Relaxed structures: Fm-3m Th(111) on P63/mmc Nb4AlC3(0001)

7 cells of Th(111) on 9 of Nb4AlC3(0001), with [3-1-2] along [11-20]; the film is strained by +0.1% and +0.1% in the plane and +0.5% along its normal. The learned potential PET-MAD placed the film on the substrate, for up to three pairs of terminations. DFT then relaxed up to 6 Å on each side of the interface, with the rest of the substrate held and the rest of the film rigid, and the same atoms of each slab alone.

The interface (Al9C27Nb36Th28), relaxed in r2SCAN+rVV10:
100
Lattice="9.4058 0 0 -4.7029 8.1457 0 0 0 34.56" pbc="T T F"
Al 1.573 0.902 6.763
Al 4.708 0.902 6.763
Al 7.843 0.902 6.763
Al 0.005 3.617 6.763
Al 3.14 3.617 6.763
Al 6.276 3.617 6.763
Al -1.562 6.332 6.763
Al 1.573 6.332 6.763
Al 4.708 6.332 6.763
Nb 3.133 0.001 8.97
Nb 6.268 0.001 8.97
Nb 9.404 0.001 8.97
Nb 1.565 2.716 8.97
Nb 4.701 2.716 8.97
Nb 7.836 2.716 8.97
Nb -0.002 5.431 8.97
Nb 3.133 5.431 8.97
Nb 6.268 5.431 8.97
C -0.002 1.81 10.146
C 3.133 1.81 10.146
C 6.269 1.81 10.146
C -1.57 4.525 10.146
C 1.566 4.525 10.146
C 4.701 4.525 10.146
C -3.137 7.24 10.146
C -0.002 7.24 10.146
C 3.133 7.24 10.146
Nb 1.565 0.906 11.445
Nb 4.701 0.906 11.445
Nb 7.836 0.906 11.445
Nb -0.002 3.621 11.445
Nb 3.133 3.621 11.445
Nb 6.268 3.621 11.445
Nb -1.57 6.336 11.445
Nb 1.565 6.336 11.445
Nb 4.701 6.336 11.445
C 3.134 0 12.771
C -1.566 2.712 12.772
C 1.57 2.719 12.773
C 4.702 2.713 12.771
C -3.133 5.424 12.772
C 0 5.43 12.772
C 3.135 5.428 12.772
C 1.564 8.144 12.771
C 4.703 8.144 12.771
Nb 0.004 1.807 14.112
Nb 3.142 1.8 14.124
Nb 6.276 1.806 14.119
Nb -1.565 4.517 14.123
Nb 1.57 4.516 14.122
Nb 4.701 4.522 14.116
Nb -3.128 7.229 14.114
Nb 0.006 7.234 14.117
Nb 3.137 7.237 14.113
C 1.584 0.901 15.41
C 4.691 0.913 15.42
C 7.848 0.912 15.406
C 0.02 3.623 15.414
C 3.141 3.628 15.421
C 6.275 3.604 15.418
C -1.575 6.316 15.407
C 4.694 6.319 15.409
C 1.549 6.356 15.414
Nb -4.688 8.13 16.526
Nb 6.274 0.05 16.576
Nb -1.526 2.714 16.591
Nb 1.594 2.698 16.595
Nb 4.699 2.723 16.597
Nb -0.012 5.441 16.6
Nb 6.236 5.402 16.582
Nb 3.096 5.462 16.582
Nb -1.569 8.109 16.59
Th -0.119 0.214 19.399
Th 3.333 1.383 19.387
Th 6.515 2.493 19.399
Th 0.552 3.654 19.408
Th 4.042 4.681 19.4
Th -2.063 6.044 19.396
Th 1.262 7.063 19.408
Th 7.31 0.495 22.242
Th 1.277 1.702 22.226
Th -1.423 3.989 22.249
Th 1.965 5.189 22.25
Th 5.313 6.332 22.223
Th 4.646 2.84 22.28
Th -0.763 7.507 22.273
Th 5.323 0.894 25.106
Th -0.724 2.058 25.106
Th 2.635 3.221 25.106
Th 5.994 4.385 25.106
Th -0.052 5.549 25.106
Th 3.307 6.712 25.106
Th -2.74 7.876 25.106
Th -0.069 0.13 27.846
Th 3.29 1.294 27.846
Th 6.65 2.457 27.846
Th 0.603 3.621 27.846
Th 3.962 4.785 27.846
Th -2.084 5.949 27.846
Th 1.275 7.112 27.846

The strained slab of Fm-3m Th(111) alone (Th28), relaxed in r2SCAN+rVV10:
28
Lattice="9.4058 0 0 -4.7029 8.1457 0 0 0 21.6" pbc="T T F"
Th 9.301 0.155 6.563
Th 3.255 1.32 6.562
Th 6.617 2.482 6.563
Th 0.568 3.646 6.563
Th 3.927 4.811 6.562
Th -2.121 5.973 6.567
Th 1.242 7.138 6.563
Th 7.296 0.506 9.39
Th 1.248 1.67 9.387
Th 4.608 2.833 9.387
Th -1.439 3.997 9.389
Th 1.92 5.16 9.388
Th 5.279 6.325 9.389
Th -0.766 7.489 9.388
Th 5.291 0.889 12.22
Th -0.756 2.053 12.22
Th 2.603 3.217 12.22
Th 5.963 4.38 12.22
Th -0.084 5.544 12.22
Th 3.275 6.708 12.22
Th -2.771 7.871 12.22
Th 9.305 0.126 14.96
Th 3.259 1.289 14.96
Th 6.618 2.453 14.96
Th 0.571 3.617 14.96
Th 3.93 4.78 14.96
Th -2.116 5.944 14.96
Th 1.243 7.108 14.96

The interface (Al9C27Nb36Th28), relaxed in r2SCAN+rVV10:
100
Lattice="9.4058 0 0 -4.7029 8.1457 0 0 0 34.56" pbc="T T F"
Nb -1.566 2.714 6.879
Nb 1.569 2.714 6.879
Nb 4.705 2.714 6.879
Nb -3.133 5.429 6.879
Nb 0.002 5.429 6.879
Nb 3.137 5.429 6.879
Nb -4.701 8.145 6.879
Nb -1.566 8.145 6.879
Nb 1.57 8.145 6.879
C 1.569 0.903 7.988
C 4.704 0.903 7.988
C 7.839 0.903 7.988
C 0.001 3.619 7.988
C 3.136 3.619 7.988
C 6.271 3.619 7.988
C -1.567 6.334 7.988
C 1.569 6.334 7.988
C 4.704 6.334 7.988
Nb 0.002 1.811 9.362
Nb 3.137 1.811 9.362
Nb 6.272 1.811 9.362
Nb -1.566 4.526 9.362
Nb 1.569 4.526 9.362
Nb 4.705 4.526 9.362
Nb -3.134 7.241 9.362
Nb 0.002 7.241 9.362
Nb 3.137 7.241 9.362
C -1.567 2.713 10.658
C 1.569 2.713 10.658
C 4.704 2.713 10.658
C -3.134 5.428 10.658
C 0.001 5.428 10.658
C 3.136 5.428 10.658
C -4.702 8.143 10.658
C -1.566 8.143 10.658
C 1.569 8.143 10.658
Nb 1.566 0.887 12.008
Nb 4.698 0.912 12.008
Nb 7.844 0.9 11.992
Nb 0.005 3.62 11.997
Nb 3.13 3.612 11.999
Nb 6.271 3.618 11.993
Nb -1.55 6.334 12.011
Nb 1.573 6.341 12.001
Nb 4.714 6.326 12.002
C -0.017 1.765 13.291
C 3.111 1.812 13.312
C 6.241 1.844 13.287
C -1.526 4.532 13.292
C 1.561 4.52 13.281
C 4.71 4.519 13.275
C -3.125 7.217 13.309
C 3.135 7.247 13.278
C 0.016 7.259 13.31
Nb -1.567 2.714 14.443
Nb 3.137 5.428 14.44
Nb 6.288 0.056 14.476
Nb 1.51 2.692 14.479
Nb 4.668 2.749 14.527
Nb -3.092 5.391 14.475
Nb 0.05 5.45 14.535
Nb -1.566 8.142 14.496
Nb 4.697 8.093 14.525
Al 4.781 5.139 16.732
Al 2.535 6.964 16.729
Al 4.749 0.436 16.815
Al 1.933 1.144 16.805
Al 8.491 1.24 16.781
Al 6.24 2.86 16.787
Al -0.599 3.996 16.786
Al 2.14 4.088 16.751
Al -1.94 6.497 16.81
Th 0.857 5.855 19.131
Th 4.657 7.205 19.114
Th 3.932 3.245 19.182
Th 6.578 1.008 19.392
Th 0.56 2.46 19.381
Th -2.396 4.633 19.405
Th -1.554 8.145 19.54
Th 3.117 5.47 22.038
Th 8.514 0.801 22.225
Th -0.255 4.322 22.239
Th 2.46 1.994 22.314
Th 5.795 3.127 22.286
Th -2.96 6.619 22.314
Th 0.452 7.782 22.317
Th 1.104 0.425 25.104
Th 4.463 1.589 25.104
Th -1.583 2.753 25.104
Th 1.776 3.917 25.104
Th 5.135 5.08 25.104
Th -0.911 6.244 25.104
Th 2.448 7.408 25.104
Th 3.122 0.058 27.844
Th 6.481 1.222 27.844
Th 0.435 2.385 27.844
Th 3.794 3.549 27.844
Th -2.253 4.713 27.844
Th 1.106 5.877 27.844
Th 4.466 7.04 27.844
